Relaxed structures: Fm-3m Mg2Si(110) on Fm-3m MgO(100)

3 cells of Mg2Si(110) on 10 of MgO(100), with [001] along [01-3]; the film is strained by +4.7% and −1.3% in the plane and −0.5% along its normal. The learned potential PET-MAD placed the film on the substrate, for up to three pairs of terminations. DFT then relaxed up to 6 Å on each side of the interface, with the rest of the substrate held and the rest of the film rigid, and the same atoms of each slab alone.

The strained slab of Fm-3m Mg2Si(110) alone (60 Mg and 30 Si atoms), relaxed in r2SCAN+rVV10:
90
Lattice="2.9591 5.9181 0 -11.8363 5.9181 0 0 0 33.6" pbc="T T F"
Si 0.007 1.484 6.829
Si -3.938 3.456 6.829
Si -7.883 5.43 6.829
Mg -1.303 3.797 6.922
Mg -5.249 5.77 6.921
Mg 0.33 7.059 6.924
Mg -9.194 7.743 6.922
Mg -3.616 9.033 6.924
Mg -7.561 11.006 6.924
Mg 0.735 2.94 9.031
Mg -3.211 4.912 9.031
Si -0.486 5.43 8.972
Mg 2.238 5.946 9.031
Mg -7.155 6.886 9.031
Si -4.432 7.402 8.971
Mg -1.707 7.918 9.03
Si -8.377 9.375 8.972
Mg -5.652 9.892 9.03
Mg -1.23 3.941 11.242
Mg -5.176 5.913 11.242
Mg 0.259 6.918 11.242
Mg -9.121 7.886 11.242
Mg -3.686 8.89 11.242
Mg -7.632 10.863 11.242
Si 0.008 1.483 11.278
Si -3.937 3.456 11.278
Si -7.883 5.429 11.278
Mg 0.747 2.963 13.452
Mg -3.199 4.935 13.452
Si -0.486 5.428 13.452
Mg 2.226 5.922 13.452
Mg -7.144 6.908 13.452
Si -4.432 7.401 13.452
Mg -1.719 7.894 13.452
Si -8.377 9.374 13.452
Mg -5.665 9.867 13.452
Si 0.007 1.483 15.677
Si -3.939 3.456 15.677
Mg -1.226 3.949 15.677
Si -7.884 5.428 15.677
Mg -5.172 5.922 15.677
Mg 0.253 6.908 15.677
Mg -9.117 7.894 15.677
Mg -3.692 8.881 15.677
Mg -7.638 10.854 15.677
Mg 0.747 2.963 17.901
Mg -3.199 4.935 17.901
Si -0.486 5.428 17.901
Mg 2.226 5.922 17.901
Mg -7.144 6.908 17.901
Si -4.432 7.401 17.901
Mg -1.719 7.894 17.901
Si -8.377 9.374 17.901
Mg -5.665 9.867 17.901
Si 0.007 1.483 20.125
Si -3.939 3.456 20.125
Mg -1.226 3.949 20.125
Si -7.884 5.428 20.125
Mg -5.172 5.922 20.125
Mg 0.253 6.908 20.125
Mg -9.117 7.894 20.125
Mg -3.692 8.881 20.125
Mg -7.638 10.854 20.125
Mg 0.747 2.963 22.349
Mg -3.199 4.935 22.349
Si -0.486 5.428 22.349
Mg 2.226 5.922 22.349
Mg -7.144 6.908 22.349
Si -4.432 7.401 22.349
Mg -1.719 7.894 22.349
Si -8.377 9.374 22.349
Mg -5.665 9.867 22.349
Si 0.007 1.485 24.629
Si -3.939 3.457 24.629
Mg -1.217 3.967 24.574
Si -7.884 5.43 24.629
Mg -5.162 5.94 24.574
Mg 0.242 6.888 24.574
Mg -9.108 7.913 24.574
Mg -3.703 8.86 24.574
Mg -7.648 10.833 24.574
Mg 0.821 3.112 26.68
Mg -3.125 5.084 26.68
Mg 2.147 5.768 26.681
Mg -7.07 7.057 26.68
Mg -1.799 7.741 26.681
Mg -5.744 9.714 26.681
Si -0.49 5.425 26.771
Si -4.435 7.398 26.771
Si -8.381 9.371 26.771
